Relaxed structures: AlAs0.5Sb0.5/AlAs on AlAs0.75Sb0.25(001)

Each layer is strained to the substrate's lattice, and an alloy is one quasirandom cell.

A superlattice of the two layers (Al48As38Sb10), relaxed in r2SCAN:
96
Lattice="8.1883 0 0 0 8.1883 0 0 0 34.691" pbc="T T T"
Al 8.106 4.072 0.743
Al 4.099 0.001 0.843
Al 8.181 0.021 0.812
Al 4.187 4.096 0.775
As 2.03 0.024 2.232
As 6.156 0.015 2.231
As 6.162 4.074 2.243
Sb 2.037 4.083 2.288
Al 6.217 6.146 3.609
Al 6.151 2.035 3.676
Al 1.949 6.274 3.73
Al 2.044 1.928 3.796
As 4.135 1.992 5.14
As 8.153 2.01 5.144
Sb 4.122 6.172 5.205
As 8.138 6.186 5.151
Al 8.176 4.094 6.494
Al 8.088 0.01 6.612
Al 4.095 3.949 6.617
Al 4.214 0.123 6.739
Sb 2.017 0.04 8.197
As 6.192 0.056 8.182
Sb 2.001 4.043 8.188
Sb 6.177 4.063 8.196
Al 6.147 6.275 9.637
Al 6.25 1.937 9.764
Al 2.054 6.134 9.764
Al 1.915 2.042 9.891
Sb 4.125 2.011 11.333
As 8.132 1.995 11.344
Sb 4.145 6.188 11.34
Sb 8.148 6.172 11.332
Al 8.064 3.973 12.787
Al 8.179 0.102 12.915
Al 4.241 4.094 12.911
Al 4.094 0.012 13.034
Sb 2.016 4.066 14.319
As 6.179 0.036 14.383
As 2.002 0.051 14.377
As 6.198 4.053 14.388
Al 6.263 6.145 15.731
Al 1.912 6.238 15.795
Al 2.043 1.973 15.918
Al 6.154 2.037 15.851
Sb 4.105 6.151 17.236
As 4.114 2.028 17.284
As 8.174 2.033 17.294
As 8.164 6.157 17.294
Al 8.168 0.007 18.712
Al 8.187 4.088 18.684
Al 4.114 0.083 18.781
Al 4.093 4.003 18.751
As 2.03 0.014 20.121
As 2.029 4.077 20.117
As 6.158 4.078 20.12
As 6.159 0.016 20.158
Al 2.026 2.046 21.535
Al 6.162 2.055 21.547
Al 2.047 6.14 21.504
Al 6.142 6.133 21.516
As 4.091 2.049 22.913
As 0.003 6.138 22.911
As 4.091 6.138 22.907
As 0.003 2.049 22.95
Al 0.002 4.102 24.324
Al 4.092 4.095 24.311
Al 0 8.18 24.321
Al 4.094 8.187 24.308
As 2.05 4.097 25.711
As 6.139 4.097 25.712
As 2.05 8.185 25.711
As 6.138 8.185 25.711
Al 2.048 2.049 27.104
Al 6.141 2.047 27.107
Al 2.049 6.139 27.107
Al 6.14 6.14 27.111
As 0.003 2.05 28.503
As 4.092 2.05 28.503
As 0.003 6.138 28.504
As 4.091 6.138 28.502
Al 0.009 0 29.895
Al 0.001 4.094 29.907
Al 4.094 4.096 29.903
Al 4.086 8.185 29.89
As 2.05 4.097 31.308
As 6.138 4.097 31.303
As 2.051 8.185 31.304
As 6.139 8.185 31.264
Al 2.057 2.046 32.698
Al 6.13 2.026 32.668
Al 2.049 6.141 32.713
Al 6.142 6.163 32.682
As 4.11 2.031 34.098
As 8.172 2.028 34.056
As 4.111 6.16 34.1
As 8.174 6.158 34.095
